Relaxed structures: amorphous Al51Ge49 oxide

A learned potential made each cell by melting and quenching, and DFT then relaxed it at 0 K.

A cell of the glass, with its volume free (Al18Ge17O61), relaxed in r2SCAN+rVV10:
96
Lattice="10.4826 0 0 0 10.4826 0 0 0 10.4826" pbc="T T T"
Al 0.075 6.167 0.193
Ge 7.735 7.207 0.156
O 0.677 1.926 0.287
O 0.954 4.504 0.316
O 3.48 5.704 0.305
O 5.663 3.928 0.584
Al 4.968 2.206 0.726
O 8.898 6.078 0.68
O 3.3 3.069 1.106
Ge 5.032 5.493 1.143
Ge 1.348 8.425 1.235
Ge 6.804 10.081 1.231
O 7.328 8.346 1.338
O 3.085 8.667 1.275
Ge 0.099 3.184 1.405
O 6.39 1.417 1.472
O 3.817 0.805 1.604
O 8.836 2.878 1.769
O 1.018 6.77 1.796
O 8.319 0.051 1.984
O 0.334 9.539 2.004
O 10.262 4.723 2.373
Al 2.753 1.947 2.454
Ge 3.819 9.715 2.517
O 1.075 2.405 2.734
O 5.644 9.604 2.673
Al 7.803 1.583 2.833
O 4.638 5.786 2.813
Ge 8.575 4.283 2.993
O 7.697 5.757 3.009
Al 9.574 9.855 3.192
Al 0.752 5.992 3.378
O 7.199 3.144 3.574
O 2.471 10.274 3.588
O 9.438 1.039 3.777
O 3.636 2.364 3.899
O 3.894 8.411 3.96
O 8.373 8.786 4.088
Ge 4.755 6.885 4.181
O 6.96 0.711 4.32
Al 0.082 2.207 4.258
Ge 6.645 9.358 4.28
O 1.496 4.689 4.379
O 6.355 7.523 4.353
O 9.547 3.63 4.526
O 9.815 6.246 4.473
O 1.922 7.049 4.535
Al 7.97 6.597 4.596
Ge 2.05 8.851 4.683
O 0.234 9.153 4.672
Al 6.904 3.443 5.281
Ge 2.828 2.46 5.402
O 1.196 1.906 5.541
Al 10.352 4.905 5.523
O 7.006 5.223 5.46
Al 2.514 5.493 5.627
O 4.302 6.086 5.701
Ge 9.569 8.76 6.045
O 6.225 9.602 5.98
Ge 7.333 0.567 6.23
O 7.962 2.335 6.247
O 3.131 3.913 6.311
O 8.504 7.321 6.289
O 2.547 9.287 6.287
O 5.566 3.42 6.42
O 8.922 10.331 6.463
O 1.139 5.383 6.745
O 3.6 1.55 6.813
Al 5.785 5.233 6.83
O 9.284 4.643 6.983
Ge 2.885 0.014 7.449
O 0.093 8.423 7.438
Al 8.565 3.147 7.727
Al 4.174 3.193 7.697
Al 8.745 6.298 7.837
O 6.754 0.9 7.881
O 7.041 5.783 8.048
Al 0.634 4.43 8.147
O 10.271 2.719 8.255
O 4.204 9.801 8.322
O 4.892 4.659 8.408
O 1.688 0.476 8.607
O 2.361 3.736 8.741
Ge 5.467 0.379 8.878
O 10.225 5.747 8.949
Al 9.976 8.808 9.01
O 7.627 3.435 9.113
O 8.469 7.787 9.094
Ge 0.25 1.267 9.213
O 4.725 1.947 9.392
Al 6.423 4.64 9.378
O 9.607 10.466 9.402
O 0.594 7.958 10.171
O 6.044 9.853 10.167
Ge 2.664 4.208 10.396
O 6.209 6.232 10.48

A cell of the glass, with its volume free (Al18Ge17O61), relaxed in r2SCAN+rVV10:
96
Lattice="10.5242 0 0 0 10.5242 0 0 0 10.5242" pbc="T T T"
O 2.473 1.811 0.289
O 5.022 0.633 0.435
Ge 2.496 5.961 0.398
O 7.73 7.469 0.382
O 10.492 7.907 0.422
O 8.721 4.635 0.512
O 1.392 4.658 0.557
Al 5.18 4.5 0.804
O 4.831 7.887 0.777
O 9.18 10.157 0.828
Al 1.152 2.95 0.873
O 2.018 9.962 0.865
Al 3.411 0.509 1.31
Ge 7.973 5.959 1.339
O 10.521 1.567 1.489
O 6.211 2.917 1.473
O 6.282 5.651 1.468
Ge 1.224 8.551 1.534
O 2.269 7.146 1.776
O 3.905 4.555 2.22
O 6.689 9.247 2.334
O 8.098 1.151 2.409
Ge 5.199 8.399 2.383
Al 9.737 0.24 2.534
O 1.562 3.139 2.715
O 3.933 9.685 2.695
Ge 7.362 2.694 2.838
O 3.665 1.54 2.866
O 8.649 6.207 2.928
O 0.409 9.381 2.901
Al 3.244 3.217 3.233
O 9.244 3.455 3.277
Al 7.001 0.008 3.453
O 5.111 7.086 3.6
Ge 4.181 5.628 3.672
Ge 0.252 2.732 3.872
O 0.174 0.981 4.006
O 6.353 1.683 3.982
O 6.914 4.076 3.956
Al 8.477 4.924 4.066
Ge 4.123 0.323 4.162
O 8.56 10.07 4.185
O 2.655 5.989 4.393
O 4.324 3.976 4.504
O 5.624 9.92 4.633
Al 0.938 9.884 4.703
Al 5.675 2.948 5.149
O 1.114 8.213 5.068
O 0.96 3.514 5.218
O 2.645 10.469 5.152
O 4.378 1.66 5.497
O 8.765 2.061 5.728
O 9.008 4.808 5.741
Ge 2.036 6.961 5.73
Ge 8.753 0.315 5.757
Al 6.062 9.395 6.302
O 10.348 10.26 6.289
Al 0.217 4.538 6.409
O 6.11 7.673 6.373
O 6.56 3.371 6.627
Al 3.436 0.729 6.684
O 1.078 5.956 6.74
Ge 8.361 3.414 6.838
O 3.321 7.526 6.82
O 7.526 10.216 6.772
O 4.814 5.09 7.22
O 4.686 10.047 7.218
Ge 5.01 6.789 7.359
O 10.035 3.511 7.646
O 2.35 1.289 7.832
Al 10.425 9.763 7.989
O 1.224 8.666 8.087
Al 6.097 4.46 8.307
O 7.877 4.031 8.488
Al 2.874 8.233 8.548
O 5.733 1.323 8.686
O 4.537 7.698 8.824
O 9.368 8.616 8.792
O 9.999 5.886 8.935
O 6.437 6.199 8.888
Al 0.299 7.373 9.131
Ge 5.085 10.276 9.096
O 0.195 0.471 9.26
O 3.321 9.876 9.315
Al 2.037 0.723 9.433
Ge 9.458 4.331 9.399
O 6.461 9.193 9.457
O 2.019 6.999 9.561
O 5.601 3.597 9.802
Ge 5.993 7.522 9.995
O 7.951 1.7 10.057
O 10.367 2.915 10.066
Ge 6.206 1.964 10.31
O 4.046 5.461 10.398
Ge 9.58 1.259 10.501
Al 8.907 8.696 10.479
